Relaxed structures from a DFT study of Zr on Si's site next to interstitial H in SiO2 (P3221)

They can include metastable forms, forms that only their symmetry keeps from distorting, and reference structures, such as a clean host or a free molecule. Many lattices were held, and may come from another functional. Learned potentials proposed many of the starting structures, and made any amorphous part.

A supercell with the defect (1 H, 48 O, 23 Si and 1 Zr atoms, charge +1), relaxed in r2SCAN:
73
Lattice="0 -8.5203 -5.416 0 8.5203 -5.416 9.8384 0 -5.416" pbc="T T T"
O 8.13 0.588 -13.892
O 6.227 -1.107 -13.259
O 8.73 3.048 -13.252
Si 7.238 0.007 -12.683
Si 9.797 -4.258 -12.623
Si 9.634 4.21 -12.596
O 8.836 -3.082 -12.083
O 6.343 1.176 -11.981
O 8.577 5.224 -11.862
O 8.224 -0.58 -11.552
O 3.169 -0.601 -11.512
H 6.982 4.21 -11.428
O 6.138 3.701 -11.329
Si 8.757 -1.965 -10.922
Si 3.78 -1.937 -10.857
Si 8.659 6.441 -10.76
Si 6.412 2.144 -10.706
O 5.261 -1.58 -10.306
O 7.683 -6.004 -10.2
O 2.832 2.469 -10.238
O 7.866 2.339 -10.11
O 7.732 -2.44 -9.773
O 0.33 1.763 -9.684
O 2.857 -2.445 -9.62
O 5.269 1.821 -9.645
O 7.626 6.002 -9.601
Si 6.271 -2.153 -9.182
Si 8.694 -6.539 -9.06
Si 1.364 -2.288 -9.016
Si 3.778 1.994 -9.012
Si 6.156 6.279 -8.99
Si 8.883 1.902 -8.923
O 5.691 -3.562 -8.642
O 0.938 -3.699 -8.365
O 3.273 0.605 -8.372
O 5.652 4.886 -8.361
O 8.331 0.535 -8.291
O 3.585 -5.719 -7.934
O 1.38 -1.149 -7.871
O 6.348 -1.139 -7.924
O 3.785 3.13 -7.873
O 8.897 3.07 -7.817
Zr 4.586 -4.256 -7.252
Si 2.271 0.03 -7.229
Si 7.294 -0.048 -7.2
Si 4.731 4.248 -7.194
O 1.253 1.172 -6.712
O 1.382 -7.301 -6.648
O 6.35 1.108 -6.595
O 3.821 5.399 -6.534
O 3.476 -2.946 -6.427
O 5.662 3.582 -6.056
O 0.852 -4.815 -5.982
O 8.163 -0.711 -6.016
O 0.763 3.635 -6.021
O 3.144 -0.452 -5.942
Si 1.322 2.22 -5.483
Si 1.339 -6.246 -5.426
Si 6.229 2.215 -5.421
Si 3.621 -1.835 -5.257
O 2.85 2.361 -4.991
O 5.17 -1.763 -4.775
O 0.355 -1.737 -4.815
O 0.313 6.622 -4.771
O 5.242 1.655 -4.251
O 0.476 1.69 -4.206
O 2.741 -2.355 -4.008
Si 3.704 1.762 -3.758
Si 1.207 -2.211 -3.528
O 3.134 0.384 -3.135
O 0.651 -3.6 -2.925
O 1.143 -1.118 -2.34
Si 2.216 -0.016 -1.847

A supercell with the defect (1 H, 48 O, 23 Si and 1 Zr atoms, charge +1), relaxed in HSE06:
73
Lattice="0 -8.5203 -5.416 0 8.5203 -5.416 9.8384 0 -5.416" pbc="T T T"
O 8.132 0.597 -13.883
O 6.243 -1.107 -13.258
O 8.738 3.054 -13.261
Si 7.249 0.004 -12.679
Si 9.806 -4.256 -12.624
Si 9.638 4.209 -12.596
O 8.848 -3.086 -12.079
O 6.352 1.161 -11.971
O 8.581 5.209 -11.852
O 8.236 -0.588 -11.558
O 3.172 -0.61 -11.527
H 6.981 4.19 -11.435
O 6.138 3.684 -11.348
Si 8.755 -1.97 -10.922
Si 3.777 -1.94 -10.862
Si 8.654 6.431 -10.76
Si 6.404 2.136 -10.706
O 5.249 -1.575 -10.304
O 7.667 -6.001 -10.187
O 2.813 2.467 -10.22
O 7.846 2.339 -10.092
O 7.714 -2.443 -9.791
O 0.312 1.76 -9.698
O 5.25 1.823 -9.66
O 2.846 -2.444 -9.636
O 7.615 6 -9.609
Si 6.265 -2.14 -9.188
Si 8.688 -6.535 -9.061
Si 1.362 -2.283 -9.02
Si 3.772 1.999 -9.009
Si 6.156 6.283 -8.984
Si 8.881 1.911 -8.923
O 5.682 -3.535 -8.627
O 0.95 -3.689 -8.355
O 3.283 0.614 -8.358
O 5.657 4.893 -8.352
O 8.348 0.549 -8.276
O 3.608 -5.712 -7.943
O 1.392 -1.142 -7.884
O 6.359 -1.117 -7.945
O 3.793 3.139 -7.88
O 8.907 3.083 -7.828
Zr 4.591 -4.253 -7.255
Si 2.279 0.028 -7.228
Si 7.305 -0.046 -7.202
Si 4.738 4.247 -7.193
O 1.262 1.165 -6.708
O 1.392 -7.304 -6.641
O 6.365 1.103 -6.588
O 3.831 5.392 -6.528
O 3.499 -2.961 -6.405
O 5.663 3.571 -6.063
O 0.855 -4.824 -5.988
O 8.165 -0.73 -6.028
O 0.768 3.626 -6.032
O 3.144 -0.467 -5.946
Si 1.319 2.216 -5.487
Si 1.332 -6.251 -5.424
Si 6.226 2.209 -5.422
Si 3.62 -1.84 -5.249
O 2.84 2.36 -4.983
O 5.16 -1.756 -4.755
O 0.341 -1.74 -4.801
O 0.299 6.617 -4.761
O 5.231 1.647 -4.265
O 0.461 1.694 -4.221
O 2.731 -2.351 -4.009
Si 3.702 1.765 -3.76
Si 1.203 -2.206 -3.523
O 3.13 0.395 -3.132
O 0.652 -3.59 -2.914
O 1.146 -1.11 -2.343
Si 2.219 -0.015 -1.849

A supercell with the defect (1 H, 48 O, 23 Si and 1 Zr atoms, charge +1), relaxed in PBEsol:
73
Lattice="0 -8.5203 -5.416 0 8.5203 -5.416 9.8384 0 -5.416" pbc="T T T"
O 8.117 0.551 -13.917
O 6.181 -1.108 -13.228
O 8.72 3.009 -13.228
Si 7.218 0.011 -12.682
Si 9.787 -4.26 -12.612
Si 9.613 4.192 -12.578
O 8.809 -3.073 -12.103
O 6.334 1.211 -12.002
O 8.507 5.172 -11.83
O 3.148 -0.58 -11.492
O 8.208 -0.56 -11.535
H 7.059 4.259 -11.486
O 6.184 3.749 -11.355
Si 8.748 -1.96 -10.925
Si 3.776 -1.928 -10.858
Si 6.435 2.188 -10.722
Si 8.647 6.428 -10.748
O 5.27 -1.557 -10.327
O 2.847 2.481 -10.251
O 7.706 -5.993 -10.211
O 7.905 2.363 -10.132
O 7.738 -2.454 -9.758
O 0.35 1.734 -9.668
O 2.874 -2.458 -9.604
O 5.295 1.86 -9.643
O 7.635 6.02 -9.555
Si 6.261 -2.155 -9.19
Si 8.7 -6.562 -9.059
Si 1.367 -2.301 -9.018
Si 3.791 1.995 -9.017
Si 6.142 6.282 -8.976
Si 8.896 1.893 -8.926
O 5.664 -3.573 -8.668
O 0.945 -3.721 -8.361
O 3.295 0.583 -8.395
O 5.644 4.866 -8.373
O 8.325 0.511 -8.324
O 3.606 -5.728 -7.909
O 6.322 -1.154 -7.91
O 1.359 -1.145 -7.878
O 3.764 3.115 -7.85
O 8.89 3.049 -7.795
Zr 4.605 -4.257 -7.244
Si 7.289 -0.055 -7.209
Si 2.275 0.031 -7.243
Si 4.721 4.245 -7.188
O 1.367 -7.273 -6.672
O 1.261 1.194 -6.733
O 6.349 1.116 -6.61
O 3.8 5.41 -6.548
O 3.473 -2.957 -6.433
O 8.173 -0.719 -6.025
O 5.664 3.599 -6.038
O 0.766 3.653 -5.998
O 0.834 -4.791 -5.942
O 3.138 -0.447 -5.938
Si 1.339 2.225 -5.479
Si 1.34 -6.239 -5.421
Si 6.24 2.218 -5.42
Si 3.612 -1.842 -5.256
O 2.877 2.381 -4.992
O 5.172 -1.754 -4.782
O 0.362 -1.729 -4.833
O 0.325 6.592 -4.8
O 5.267 1.637 -4.238
O 0.505 1.67 -4.194
O 2.739 -2.376 -3.995
Si 3.72 1.76 -3.75
Si 1.194 -2.211 -3.525
O 3.139 0.368 -3.145
O 0.61 -3.596 -2.917
O 1.119 -1.111 -2.334
Si 2.206 -0.007 -1.851

A supercell with the defect (1 H, 48 O, 23 Si and 1 Zr atoms, charge +1), relaxed in RPBE:
73
Lattice="0 -8.5203 -5.416 0 8.5203 -5.416 9.8384 0 -5.416" pbc="T T T"
O 8.131 0.554 -13.912
O 6.196 -1.125 -13.241
O 8.703 3.034 -13.229
Si 7.22 0.006 -12.683
Si 9.757 -4.261 -12.623
Si 9.631 4.214 -12.603
O 8.785 -3.069 -12.096
O 6.299 1.196 -12.014
O 8.563 5.26 -11.899
O 3.166 -0.568 -11.46
O 8.211 -0.547 -11.516
H 6.967 4.234 -11.432
O 6.116 3.732 -11.314
Si 8.764 -1.951 -10.911
Si 3.79 -1.934 -10.844
Si 8.677 6.467 -10.766
Si 6.412 2.153 -10.714
O 5.295 -1.574 -10.316
O 2.866 2.498 -10.275
O 7.72 -5.99 -10.229
O 7.896 2.359 -10.158
O 7.78 -2.445 -9.715
O 2.89 -2.481 -9.583
O 0.369 1.745 -9.647
O 5.3 1.8 -9.61
O 7.674 5.993 -9.573
Si 6.284 -2.174 -9.167
Si 8.705 -6.551 -9.057
Si 1.367 -2.299 -9.015
Si 3.781 1.989 -9.017
Si 6.173 6.266 -8.999
Si 8.869 1.893 -8.928
O 5.705 -3.616 -8.674
O 0.903 -3.73 -8.395
O 3.262 0.577 -8.407
O 5.657 4.85 -8.396
O 8.288 0.502 -8.336
O 3.547 -5.718 -7.909
O 6.302 -1.183 -7.868
O 3.753 3.118 -7.851
O 1.348 -1.164 -7.847
O 8.833 3.052 -7.792
Zr 4.572 -4.249 -7.267
Si 2.26 0.032 -7.23
Si 7.261 -0.049 -7.195
Si 4.722 4.252 -7.199
O 1.343 -7.3 -6.661
O 1.229 1.187 -6.72
O 6.301 1.125 -6.613
O 3.795 5.422 -6.562
O 3.453 -2.924 -6.467
O 0.831 -4.792 -5.965
O 8.166 -0.657 -5.988
O 5.671 3.625 -6.035
O 0.766 3.672 -5.996
O 3.163 -0.418 -5.933
Si 1.324 2.235 -5.473
Si 1.343 -6.237 -5.426
Si 6.235 2.233 -5.417
Si 3.641 -1.828 -5.273
O 2.873 2.384 -4.998
O 5.214 -1.761 -4.822
O 0.398 -1.722 -4.845
O 0.356 6.655 -4.808
O 0.495 1.681 -4.175
O 5.271 1.663 -4.211
O 2.787 -2.384 -4.001
Si 3.709 1.762 -3.745
Si 1.233 -2.232 -3.539
O 3.153 0.359 -3.128
O 0.669 -3.647 -2.967
O 1.141 -1.151 -2.322
Si 2.212 -0.024 -1.833
